Relaxed structures: Pmmn Ag3Sn(100) on I41/amd GdVO4(110)

2 cells of Ag3Sn(100) on 2 of GdVO4(110), with [010] along [001]; the film is strained by +4.9% and −2.0% in the plane and −1.2% along its normal. The learned potential PET-MAD placed the film on the substrate, for up to three pairs of terminations. DFT then relaxed up to 6 Å on each side of the interface, with the rest of the substrate held and the rest of the film rigid, and the same atoms of each slab alone.

The interface (30 Ag, 16 Gd, 64 O, 10 Sn and 16 V atoms), relaxed in r2SCAN+rVV10:
136
Lattice="3.3437 5.3591 0 -8.5894 5.3591 0 0 0 44.8" pbc="T T F"
O -1.327 1.228 6.704
O -1.287 4.131 6.697
O -3.95 6.587 6.704
O -3.91 9.49 6.697
V -1.312 2.681 7.567
V -3.935 8.04 7.567
Gd -5.609 5.36 7.795
Gd 0.358 5.36 7.795
O -2.749 2.307 8.514
O 0.118 3.055 8.524
O -5.372 7.666 8.514
O -2.505 8.414 8.524
O -4.009 4.939 9.269
O 1.958 4.939 9.269
O -7.209 5.785 9.264
O -1.242 5.785 9.264
Gd -4.295 2.68 10.128
Gd 1.672 2.68 10.128
V 0 0.001 10.18
V -2.623 5.36 10.18
O -0.196 1.412 11.101
O -2.422 3.944 11.095
O -2.819 6.771 11.101
O -5.045 9.303 11.095
O -5.412 3.936 11.728
O 0.555 3.936 11.728
O -5.798 6.781 11.726
O 0.168 6.781 11.726
Gd -1.311 2.68 12.654
V -5.606 5.359 12.654
V 0.36 5.359 12.654
Gd -3.934 8.039 12.654
O -6.974 4.925 13.584
O -1.007 4.925 13.584
O -4.239 5.793 13.584
O 1.728 5.793 13.584
O 0.304 2.246 14.254
O -2.927 3.113 14.254
O -2.319 7.605 14.254
O -5.55 8.473 14.254
Gd 0 0 15.185
V -4.295 2.68 15.185
V 1.672 2.68 15.185
Gd -2.623 5.359 15.185
O -4.506 4.098 16.115
O 1.46 4.098 16.115
O -6.706 6.62 16.115
O -0.74 6.62 16.115
O -1.1 1.261 16.785
O -1.523 4.099 16.785
O -3.723 6.62 16.785
O -4.146 9.458 16.785
V -1.311 2.68 17.716
Gd -5.606 5.359 17.716
Gd 0.36 5.359 17.716
V -3.934 8.039 17.716
O -2.679 2.246 18.646
O 0.056 3.113 18.646
O -5.302 7.605 18.646
O -2.567 8.473 18.646
O -3.99 4.925 19.316
O 1.976 4.925 19.316
O -7.222 5.793 19.316
O -1.255 5.793 19.316
V 0 0 20.247
Gd -4.295 2.68 20.247
Gd 1.672 2.68 20.247
V -2.623 5.359 20.247
O -0.208 1.418 21.17
O -2.42 3.942 21.172
O -2.824 6.775 21.178
O -5.039 9.306 21.183
O -5.383 3.952 21.866
O 0.563 3.953 21.85
O -5.809 6.772 21.871
O 0.141 6.775 21.864
Gd -1.326 2.682 22.765
V -5.59 5.363 22.797
V 0.355 5.358 22.786
Gd -3.909 8.041 22.783
O -6.958 4.928 23.731
O -1.007 4.923 23.72
O -4.218 5.796 23.725
O 1.729 5.784 23.712
O 0.281 2.177 24.313
O -2.865 3.147 24.4
O -2.355 7.615 24.427
O -5.471 8.478 24.402
V -6.922 8.004 25.229
Gd -5.252 10.703 25.236
V -4.267 2.697 25.317
Gd -2.605 5.383 25.271
O 1.45 4.084 26.13
O -6.822 6.632 26.209
O -0.753 6.624 26.198
O -4.372 4.106 26.267
Sn 1.009 4.166 28.371
Ag -0.716 1.444 28.539
Ag -1.883 4.137 28.543
Sn -3.385 6.825 28.453
Ag -4.665 9.447 28.538
Ag -5.074 4.099 28.555
Ag -0.29 6.738 28.556
Ag -6.31 6.807 28.554
Sn -3.431 3.165 30.803
Ag -4.776 5.879 30.838
Ag -0.496 3.162 30.932
Sn -7.729 5.831 30.871
Ag 1.156 5.846 30.905
Ag -1.81 5.867 30.875
Ag -6.118 8.527 30.895
Ag -3.138 8.508 30.874
Ag -0.676 1.434 33.239
Ag -4.971 4.114 33.239
Ag -1.979 4.1 33.239
Sn 0.966 4.129 33.237
Ag -6.273 6.78 33.239
Sn -3.329 6.808 33.237
Ag -0.301 6.778 33.239
Ag -4.596 9.458 33.239
Sn -3.433 3.146 35.602
Ag -0.455 3.236 35.606
Sn -7.727 5.826 35.602
Ag 1.146 5.793 35.605
Ag -4.75 5.915 35.606
Ag -1.832 5.873 35.587
Ag -3.149 8.473 35.605
Ag -6.127 8.553 35.587
Ag -0.717 1.451 37.877
Ag -5.011 4.131 37.877
Ag -1.976 4.155 37.902
Ag -0.355 6.747 37.902
Ag -6.271 6.835 37.902
Ag -4.65 9.427 37.902
Sn 0.957 4.134 38.179
Sn -3.337 6.814 38.179

The strained slab of Pmmn Ag3Sn(100) alone (30 Ag and 10 Sn atoms), relaxed in r2SCAN+rVV10:
40
Lattice="3.3437 5.3591 0 -8.5894 5.3591 0 0 0 23.04" pbc="T T F"
Sn 0.964 4.134 6.673
Sn -3.331 6.812 6.673
Ag -1.966 4.173 6.812
Ag -0.361 6.749 6.812
Ag -6.262 6.854 6.812
Ag -4.655 9.427 6.812
Ag -0.734 1.468 6.87
Ag -5.028 4.15 6.87
Sn -3.414 3.142 9.105
Sn -7.708 5.821 9.105
Ag -0.465 3.225 9.157
Ag 1.153 5.817 9.157
Ag -4.76 5.905 9.158
Ag -1.818 5.869 9.174
Ag -6.112 8.55 9.174
Ag -3.141 8.496 9.157
Ag -0.672 1.438 11.519
Ag -4.967 4.117 11.519
Ag -1.974 4.104 11.518
Sn 0.971 4.132 11.517
Ag -6.269 6.783 11.518
Sn -3.324 6.812 11.517
Ag -0.297 6.782 11.518
Ag -4.592 9.461 11.518
Sn -3.428 3.15 13.881
Ag -0.451 3.239 13.885
Sn -7.723 5.829 13.881
Ag 1.15 5.797 13.884
Ag -4.745 5.919 13.885
Ag -1.828 5.877 13.867
Ag -3.144 8.476 13.884
Ag -6.122 8.556 13.867
Ag -0.713 1.455 16.157
Ag -5.007 4.134 16.157
Ag -1.972 4.159 16.182
Ag -6.266 6.838 16.182
Ag -0.351 6.751 16.181
Ag -4.646 9.431 16.181
Sn 0.962 4.138 16.459
Sn -3.333 6.817 16.459
